Relaxed structures from a DFT study of a free-standing 1.84 nm thick (010) film of NiSi (Pnma); 11 atomic layers, with 3.5 N atoms/nm² adsorbed in an ordered layer on the top face

They can include metastable forms, forms that only their symmetry keeps from distorting, and reference structures, such as a clean host or a free molecule. Many lattices were held, and may come from another functional.

A film (1 N, 22 Ni and 22 Si atoms), relaxed in PBEsol:
45
Lattice="5.1166 0 0 0 5.5713 0 0 0 31.7" pbc="T T F"
Ni 2.632 1.055 7.646
Ni 0.074 1.736 7.644
Si 3.456 3.177 7.579
Si 0.9 5.184 7.574
Si 4.189 0.473 9.182
Si 1.628 2.316 9.184
Ni 5.08 3.845 9.182
Ni 2.521 4.516 9.186
Si 3.488 3.251 10.83
Si 0.927 5.103 10.833
Ni 2.613 1.042 10.867
Ni 0.055 1.741 10.868
Si 4.214 0.455 12.505
Si 1.655 2.325 12.505
Ni 5.078 3.83 12.512
Ni 2.521 4.521 12.505
Ni 2.621 1.042 14.158
Ni 0.061 1.733 14.161
Si 3.491 3.252 14.17
Si 0.939 5.095 14.169
Si 4.217 0.463 15.824
Si 1.66 2.307 15.823
Ni 5.093 3.824 15.83
Ni 2.534 4.517 15.841
Ni 2.628 1.038 17.486
Ni 0.074 1.73 17.486
Si 3.503 3.236 17.496
Si 0.936 5.098 17.492
Ni 2.535 4.518 19.13
Si 4.213 0.466 19.162
Si 1.661 2.29 19.17
Ni 5.099 3.825 19.151
Ni 2.654 1.032 20.847
Ni 0.047 1.729 20.825
Si 3.478 3.239 20.788
Si 0.964 5.127 20.787
Ni 5.06 3.902 22.328
Si 1.577 2.361 22.373
Ni 2.58 4.5 22.43
Si 4.318 0.496 22.63
Ni 2.55 0.998 23.819
Si 1.006 4.998 24.099
Ni 0.071 2.097 24.219
Si 2.842 3.125 24.345
N 1.187 3.512 25.002

A film (1 N, 22 Ni and 22 Si atoms), relaxed in PBEsol:
45
Lattice="5.1166 0 0 0 5.5713 0 0 0 31.7" pbc="T T F"
Si 3.473 3.177 7.601
Si 0.916 5.177 7.611
Ni 2.648 1.05 7.673
Ni 0.088 1.729 7.678
Si 4.2 0.467 9.214
Si 1.646 2.309 9.215
Ni 5.094 3.837 9.218
Ni 2.537 4.508 9.221
Ni 2.627 1.037 10.902
Ni 0.069 1.735 10.899
Si 3.5 3.245 10.867
Si 0.942 5.098 10.866
Si 4.226 0.449 12.541
Si 1.665 2.312 12.544
Ni 5.09 3.823 12.542
Ni 2.533 4.512 12.546
Ni 2.631 1.03 14.202
Ni 0.074 1.723 14.201
Si 3.506 3.24 14.205
Si 0.944 5.086 14.205
Si 4.231 0.451 15.869
Si 1.668 2.295 15.865
Ni 5.104 3.812 15.872
Ni 2.544 4.504 15.869
Ni 2.637 1.02 17.522
Ni 0.083 1.714 17.539
Si 3.514 3.23 17.53
Si 0.954 5.071 17.544
Si 4.228 0.437 19.193
Si 1.688 2.297 19.195
Ni 5.103 3.804 19.207
Ni 2.554 4.493 19.19
Ni 0.091 1.72 20.818
Si 0.985 5.082 20.841
Ni 2.639 1.021 20.852
Si 3.48 3.215 20.905
Si 4.223 0.416 22.427
Ni 0.008 3.797 22.422
Si 1.696 2.249 22.587
Ni 2.52 4.472 22.59
Ni 5.111 1.702 24.004
Si 0.835 5.18 24.143
Ni 2.716 0.908 24.164
Si 3.827 3.962 24.446
N 3.621 2.329 24.899

A film (1 N, 22 Ni and 22 Si atoms), relaxed in PBEsol:
45
Lattice="5.1166 0 0 0 5.5713 0 0 0 31.7" pbc="T T F"
Si 3.45 3.182 7.601
Si 0.891 5.181 7.592
Ni 2.623 1.058 7.668
Ni 0.065 1.736 7.663
Si 4.18 0.476 9.205
Si 1.617 2.318 9.205
Ni 5.071 3.849 9.211
Ni 2.512 4.519 9.209
Ni 2.601 1.046 10.89
Ni 0.043 1.744 10.894
Si 3.474 3.255 10.857
Si 0.916 5.106 10.86
Si 4.195 0.465 12.536
Si 1.638 2.325 12.536
Ni 5.062 3.835 12.539
Ni 2.503 4.524 12.536
Ni 2.599 1.047 14.196
Ni 0.04 1.739 14.198
Si 3.47 3.256 14.199
Si 0.915 5.099 14.203
Si 4.188 0.469 15.861
Si 1.635 2.312 15.868
Ni 5.065 3.83 15.867
Ni 2.508 4.522 15.87
Ni 2.598 1.045 17.539
Ni 0.036 1.739 17.523
Si 3.469 3.261 17.545
Si 0.914 5.099 17.532
Si 4.197 0.461 19.197
Si 1.624 2.319 19.195
Ni 5.066 3.836 19.194
Ni 2.498 4.524 19.212
Ni 2.599 1.037 20.825
Si 3.495 3.246 20.846
Ni 0.031 1.736 20.855
Si 0.87 5.113 20.91
Si 1.611 2.341 22.434
Ni 2.516 4.532 22.426
Si 4.204 0.51 22.594
Ni 5.027 3.859 22.601
Ni 2.501 1.055 24.009
Si 3.342 3.147 24.149
Ni 0.108 1.848 24.175
Si 1.225 4.373 24.453
N 1.015 0.432 24.915

A film (1 N, 22 Ni and 22 Si atoms), relaxed in PBEsol:
45
Lattice="5.1166 0 0 0 5.5713 0 0 0 31.7" pbc="T T F"
Si 3.434 3.191 7.609
Si 0.867 5.197 7.608
Ni 2.603 1.069 7.676
Ni 0.045 1.748 7.678
Si 4.157 0.489 9.218
Si 1.599 2.331 9.214
Ni 5.049 3.859 9.225
Ni 2.491 4.53 9.211
Ni 2.581 1.063 10.899
Ni 0.022 1.762 10.905
Si 3.451 3.272 10.867
Si 0.899 5.126 10.865
Si 4.173 0.478 12.54
Si 1.621 2.345 12.542
Ni 5.043 3.855 12.537
Ni 2.483 4.543 12.547
Ni 2.579 1.07 14.207
Ni 0.021 1.762 14.188
Si 3.456 3.283 14.208
Si 0.894 5.121 14.204
Si 4.18 0.497 15.862
Si 1.609 2.344 15.859
Ni 5.047 3.859 15.873
Ni 2.49 4.551 15.877
Ni 2.58 1.074 17.512
Ni 0.024 1.765 17.53
Si 3.456 3.279 17.536
Si 0.89 5.133 17.539
Si 4.171 0.519 19.208
Si 1.611 2.335 19.195
Ni 5.048 3.859 19.203
Ni 2.489 4.564 19.182
Si 3.442 3.257 20.825
Si 0.88 5.153 20.835
Ni 2.586 1.091 20.863
Ni 0.035 1.759 20.902
Ni 2.458 4.561 22.38
Si 1.699 2.38 22.543
Ni 5.037 3.829 22.461
Si 4.125 0.505 22.557
Ni 0.094 1.807 24.073
N 2.239 2.098 24.236
Si 3.405 3.494 24.234
Si 0.705 5.137 24.174
Ni 2.862 0.249 24.501

A film (1 N, 22 Ni and 22 Si atoms), relaxed in PBEsol:
45
Lattice="5.1166 0 0 0 5.5713 0 0 0 31.7" pbc="T T F"
Si 3.454 3.184 7.592
Si 0.886 5.188 7.596
Ni 2.622 1.06 7.664
Ni 0.062 1.739 7.664
Si 4.176 0.476 9.201
Si 1.618 2.323 9.199
Ni 5.069 3.849 9.209
Ni 2.51 4.52 9.196
Ni 2.599 1.051 10.881
Ni 0.04 1.749 10.885
Si 3.47 3.261 10.852
Si 0.918 5.111 10.852
Si 4.192 0.465 12.523
Si 1.64 2.329 12.526
Ni 5.062 3.839 12.526
Ni 2.502 4.529 12.533
Ni 2.598 1.05 14.189
Ni 0.039 1.742 14.175
Si 3.47 3.259 14.192
Si 0.913 5.105 14.191
Si 4.192 0.476 15.846
Si 1.624 2.309 15.853
Ni 5.065 3.832 15.85
Ni 2.509 4.524 15.864
Ni 2.595 1.043 17.519
Ni 0.037 1.735 17.525
Si 3.474 3.245 17.515
Si 0.898 5.1 17.52
Si 4.192 0.459 19.194
Si 1.624 2.32 19.181
Ni 5.057 3.829 19.192
Ni 2.499 4.519 19.154
Ni 2.581 1.037 20.815
Si 3.468 3.252 20.847
Ni 0.041 1.737 20.855
Si 0.917 5.068 20.869
Si 4.169 0.455 22.446
Si 1.643 2.29 22.525
Ni 2.497 4.491 22.47
Ni 5.05 3.831 22.587
Ni 0.065 1.664 24.023
Ni 2.67 1.039 24.088
Si 3.423 3.201 24.193
Si 0.857 5.099 24.233
N 2.498 4.662 24.638

A film (1 N, 22 Ni and 22 Si atoms), relaxed in r2SCAN:
45
Lattice="5.1166 0 0 0 5.5713 0 0 0 31.7" pbc="T T F"
Si 3.452 3.174 7.585
Si 0.885 5.198 7.59
Ni 2.618 1.061 7.664
Ni 0.059 1.739 7.665
Si 4.18 0.466 9.193
Si 1.622 2.333 9.19
Ni 5.074 3.858 9.206
Ni 2.515 4.511 9.192
Ni 2.594 1.058 10.88
Ni 0.034 1.74 10.883
Si 3.466 3.251 10.853
Si 0.914 5.12 10.853
Si 4.193 0.457 12.526
Si 1.641 2.337 12.529
Ni 5.066 3.842 12.525
Ni 2.507 4.524 12.533
Ni 2.592 1.054 14.192
Ni 0.034 1.737 14.178
Si 3.467 3.249 14.191
Si 0.91 5.114 14.19
Si 4.196 0.466 15.849
Ni 5.071 3.837 15.85
Si 1.629 2.32 15.855
Ni 2.514 4.519 15.864
Ni 2.59 1.048 17.518
Ni 0.033 1.732 17.526
Si 3.47 3.236 17.515
Si 0.894 5.11 17.52
Si 4.195 0.45 19.192
Si 1.629 2.329 19.18
Ni 5.063 3.833 19.191
Ni 2.504 4.516 19.153
Ni 2.578 1.044 20.817
Si 3.466 3.24 20.843
Ni 0.036 1.729 20.853
Si 0.915 5.077 20.869
Si 4.176 0.448 22.447
Si 1.645 2.298 22.528
Ni 2.505 4.482 22.46
Ni 5.055 3.841 22.598
Ni 0.063 1.659 24.023
Ni 2.671 1.05 24.087
Si 3.414 3.208 24.198
Si 0.866 5.104 24.243
N 2.487 4.65 24.652
